Relaxed structures: P63/mmc WS2(0001) on Fd-3m Si(110)

10 cells of WS2(0001) on 4 of Si(110), with [1-100] along [001]; the film is strained by −1.0% and −3.0% in the plane and +1.5% along its normal. The learned potential PET-MAD placed the film on the substrate, for up to three pairs of terminations. DFT then relaxed up to 6 Å on each side of the interface, with the rest of the substrate held and the rest of the film rigid, and the same atoms of each slab alone.

The interface (8 H, 80 S, 96 Si and 40 W atoms), relaxed in r2SCAN+rVV10:
224
Lattice="0 5.431 0 -15.3612 0 0 0 0 60.48" pbc="T T F"
H -15.353 2.223 7.008
H -11.513 2.223 7.008
H -7.673 2.223 7.008
H -3.832 2.223 7.008
H -13.43 4.58 7.008
H -9.589 4.58 7.008
H -5.749 4.58 7.008
H -1.909 4.58 7.008
Si -13.434 0.02 8.224
Si -9.593 0.02 8.224
Si -5.753 0.02 8.224
Si -1.913 0.02 8.224
Si -15.353 1.355 8.225
Si -11.513 1.355 8.225
Si -7.672 1.355 8.225
Si -3.832 1.355 8.225
Si -15.355 2.723 10.124
Si -11.515 2.723 10.124
Si -7.675 2.723 10.124
Si -3.834 2.723 10.124
Si -13.434 4.077 10.123
Si -9.594 4.077 10.123
Si -5.754 4.077 10.123
Si -1.913 4.077 10.123
Si -13.439 0.004 12.038
Si -9.598 0.004 12.038
Si -5.758 0.004 12.038
Si -1.918 0.004 12.038
Si -15.357 1.359 12.037
Si -11.517 1.359 12.037
Si -7.677 1.359 12.037
Si -3.836 1.359 12.037
Si -11.521 2.716 13.951
Si -7.681 2.716 13.951
Si -3.84 2.716 13.951
Si 0 2.716 13.951
Si -13.441 4.073 13.951
Si -9.601 4.073 13.951
Si -5.76 4.073 13.951
Si -1.92 4.073 13.951
Si -13.441 0 15.872
Si -9.601 0 15.872
Si -5.76 0 15.872
Si -1.92 0 15.872
Si -11.521 1.358 15.872
Si -7.681 1.358 15.872
Si -3.84 1.358 15.872
Si 0 1.358 15.872
Si -11.521 2.716 17.792
Si -7.681 2.716 17.792
Si -3.84 2.716 17.792
Si 0 2.716 17.792
Si -13.441 4.073 17.792
Si -9.601 4.073 17.792
Si -5.76 4.073 17.792
Si -1.92 4.073 17.792
Si -13.441 0 19.712
Si -9.601 0 19.712
Si -5.76 0 19.712
Si -1.92 0 19.712
Si -11.521 1.358 19.712
Si -7.681 1.358 19.712
Si -3.84 1.358 19.712
Si 0 1.358 19.712
Si -11.521 2.716 21.632
Si -7.681 2.716 21.632
Si -3.84 2.716 21.632
Si 0 2.716 21.632
Si -13.441 4.073 21.632
Si -9.601 4.073 21.632
Si -5.76 4.073 21.632
Si -1.92 4.073 21.632
Si -13.441 0 23.552
Si -9.601 0 23.552
Si -5.76 0 23.552
Si -1.92 0 23.552
Si -11.521 1.358 23.552
Si -7.681 1.358 23.552
Si -3.84 1.358 23.552
Si 0 1.358 23.552
Si -11.522 2.711 25.48
Si -7.681 2.711 25.48
Si -3.841 2.723 25.471
Si -0.002 2.724 25.471
Si -13.441 4.074 25.469
Si -9.601 4.066 25.468
Si -5.762 4.075 25.47
Si -1.922 4.08 25.466
Si -1.922 0.092 27.341
Si -9.602 0.05 27.36
Si -13.459 0.076 27.35
Si -5.746 0.077 27.351
Si -11.522 1.387 27.436
Si -7.683 1.388 27.436
Si -3.84 1.433 27.441
Si -0.004 1.432 27.44
Si -13.483 3.712 28.774
Si -9.601 3.714 28.823
Si -5.721 3.713 28.773
Si -1.922 3.722 28.752
Si -11.554 2.644 29.413
Si -7.649 2.644 29.414
Si -3.813 2.628 29.479
Si -0.031 2.627 29.478
S -14.196 1.819 32.226
S -5.023 1.819 32.225
S -1.929 1.825 32.196
S -12.667 4.55 32.232
S -6.552 4.55 32.231
S -3.474 4.557 32.198
S -0.383 4.557 32.199
S -11.132 1.81 32.277
S -8.087 1.81 32.277
S -9.61 4.544 32.253
W -12.677 0.916 33.843
W -6.542 0.917 33.842
W -3.468 0.927 33.796
W -0.39 0.927 33.797
W -14.218 3.629 33.797
W -11.146 3.62 33.835
W -8.073 3.62 33.835
W -5.001 3.63 33.797
W -1.929 3.635 33.774
W -9.61 0.909 33.872
S -14.233 1.835 35.401
S -11.155 1.827 35.443
S -8.064 1.827 35.442
S -4.987 1.835 35.4
S -1.929 1.841 35.376
S -12.697 4.534 35.409
S -9.609 4.526 35.431
S -6.522 4.534 35.408
S -3.456 4.546 35.371
S -0.402 4.546 35.371
S -12.68 0.908 38.536
S -9.608 0.908 38.536
S -6.536 0.908 38.536
S -3.463 0.908 38.536
S -0.391 0.908 38.536
S -14.216 3.624 38.536
S -11.144 3.624 38.536
S -8.072 3.624 38.536
S -5 3.624 38.536
S -1.927 3.624 38.536
W -14.217 1.82 40.119
W -11.144 1.82 40.119
W -8.072 1.82 40.119
W -5 1.82 40.119
W -1.928 1.82 40.119
W -12.681 4.535 40.119
W -9.608 4.535 40.119
W -6.536 4.535 40.119
W -3.464 4.535 40.119
W -0.392 4.535 40.119
S -12.68 0.909 41.703
S -9.608 0.909 41.703
S -6.535 0.909 41.703
S -3.463 0.909 41.703
S -0.391 0.909 41.703
S -14.216 3.624 41.703
S -11.144 3.624 41.703
S -8.072 3.624 41.703
S -4.999 3.624 41.703
S -1.927 3.624 41.703
S -14.218 1.817 44.838
S -11.146 1.817 44.838
S -8.074 1.817 44.838
S -5.001 1.817 44.838
S -1.929 1.817 44.838
S -12.682 4.533 44.838
S -9.61 4.533 44.838
S -6.537 4.533 44.838
S -3.465 4.533 44.838
S -0.393 4.533 44.838
W -12.682 0.905 46.421
W -9.61 0.905 46.421
W -6.538 0.905 46.421
W -3.466 0.905 46.421
W -0.393 0.905 46.421
W -14.218 3.621 46.421
W -11.146 3.621 46.421
W -8.074 3.621 46.421
W -5.002 3.621 46.421
W -1.929 3.621 46.421
S -14.218 1.817 48.005
S -11.146 1.817 48.005
S -8.073 1.817 48.005
S -5.001 1.817 48.005
S -1.929 1.817 48.005
S -12.682 4.532 48.005
S -9.609 4.532 48.005
S -6.537 4.532 48.005
S -3.465 4.532 48.005
S -0.393 4.532 48.005
S -12.691 0.895 51.061
S -9.619 0.895 51.061
S -6.547 0.895 51.061
S -3.474 0.895 51.061
S -0.402 0.895 51.061
S -14.227 3.61 51.061
S -11.155 3.61 51.061
S -8.083 3.61 51.061
S -5.011 3.61 51.061
S -1.938 3.61 51.061
W -14.228 1.805 52.644
W -11.156 1.805 52.644
W -8.083 1.805 52.644
W -5.011 1.805 52.644
W -1.939 1.805 52.644
W -12.692 4.521 52.644
W -9.62 4.521 52.644
W -6.547 4.521 52.644
W -3.475 4.521 52.644
W -0.403 4.521 52.644
S -12.69 0.896 54.226
S -9.617 0.896 54.226
S -6.545 0.896 54.226
S -3.473 0.896 54.226
S -0.401 0.896 54.226
S -14.226 3.611 54.226
S -11.153 3.611 54.226
S -8.081 3.611 54.226
S -5.009 3.611 54.226
S -1.937 3.611 54.226

The strained slab of P63/mmc WS2(0001) alone (80 S and 40 W atoms), relaxed in r2SCAN+rVV10:
120
Lattice="0 5.431 0 -15.3612 0 0 0 0 35.84" pbc="T T F"
S -14.209 1.959 6.964
S -11.137 1.959 6.964
S -8.064 1.959 6.963
S -4.992 1.959 6.964
S -1.92 1.959 6.964
S -12.673 4.674 6.964
S -9.601 4.674 6.963
S -6.528 4.674 6.963
S -3.456 4.674 6.963
S -0.384 4.674 6.963
W -12.674 1.048 8.546
W -9.602 1.048 8.546
W -6.53 1.048 8.546
W -3.458 1.049 8.546
W -0.385 1.048 8.546
W -14.211 3.764 8.546
W -11.138 3.764 8.546
W -8.066 3.764 8.546
W -4.994 3.764 8.546
W -1.922 3.764 8.546
S -14.21 1.961 10.13
S -11.138 1.961 10.13
S -8.066 1.961 10.129
S -4.994 1.961 10.129
S -1.921 1.961 10.13
S -12.675 4.676 10.13
S -9.602 4.676 10.13
S -6.53 4.676 10.13
S -3.457 4.677 10.13
S -0.385 4.676 10.13
S -12.682 1.039 13.187
S -9.61 1.039 13.187
S -6.538 1.039 13.187
S -3.465 1.039 13.187
S -0.393 1.039 13.187
S -14.218 3.755 13.187
S -11.146 3.755 13.187
S -8.074 3.755 13.187
S -5.002 3.755 13.187
S -1.929 3.755 13.187
W -14.219 1.951 14.77
W -11.146 1.951 14.77
W -8.074 1.951 14.77
W -5.002 1.951 14.77
W -1.93 1.951 14.77
W -12.682 4.666 14.77
W -9.61 4.666 14.77
W -6.538 4.666 14.77
W -3.466 4.666 14.77
W -0.394 4.666 14.77
S -12.682 1.04 16.354
S -9.61 1.04 16.354
S -6.537 1.04 16.354
S -3.465 1.04 16.354
S -0.393 1.04 16.354
S -14.218 3.755 16.354
S -11.146 3.755 16.354
S -8.073 3.755 16.354
S -5.001 3.755 16.354
S -1.929 3.755 16.354
S -14.22 1.948 19.489
S -11.148 1.948 19.489
S -8.075 1.948 19.489
S -5.003 1.948 19.489
S -1.931 1.948 19.489
S -12.684 4.663 19.489
S -9.612 4.663 19.489
S -6.539 4.663 19.489
S -3.467 4.663 19.489
S -0.395 4.663 19.489
W -12.684 1.036 21.072
W -9.612 1.036 21.072
W -6.54 1.036 21.072
W -3.467 1.036 21.072
W -0.395 1.036 21.072
W -14.22 3.752 21.072
W -11.148 3.752 21.072
W -8.076 3.752 21.072
W -5.003 3.752 21.072
W -1.931 3.752 21.072
S -14.22 1.947 22.656
S -11.147 1.947 22.656
S -8.075 1.947 22.656
S -5.003 1.947 22.656
S -1.931 1.947 22.656
S -12.684 4.663 22.656
S -9.611 4.663 22.656
S -6.539 4.663 22.656
S -3.467 4.663 22.656
S -0.395 4.663 22.656
S -12.693 1.025 25.712
S -9.621 1.025 25.712
S -6.549 1.025 25.712
S -3.476 1.025 25.712
S -0.404 1.025 25.712
S -14.229 3.741 25.712
S -11.157 3.741 25.712
S -8.085 3.741 25.712
S -5.013 3.741 25.712
S -1.94 3.741 25.712
W -14.23 1.936 27.294
W -11.158 1.936 27.294
W -8.085 1.936 27.294
W -5.013 1.936 27.294
W -1.941 1.936 27.294
W -12.694 4.651 27.294
W -9.621 4.651 27.294
W -6.549 4.651 27.294
W -3.477 4.651 27.294
W -0.405 4.651 27.294
S -12.691 1.027 28.877
S -9.619 1.027 28.877
S -6.547 1.027 28.877
S -3.475 1.027 28.877
S -0.403 1.027 28.877
S -14.228 3.742 28.877
S -11.155 3.742 28.877
S -8.083 3.742 28.877
S -5.011 3.742 28.877
S -1.939 3.742 28.877
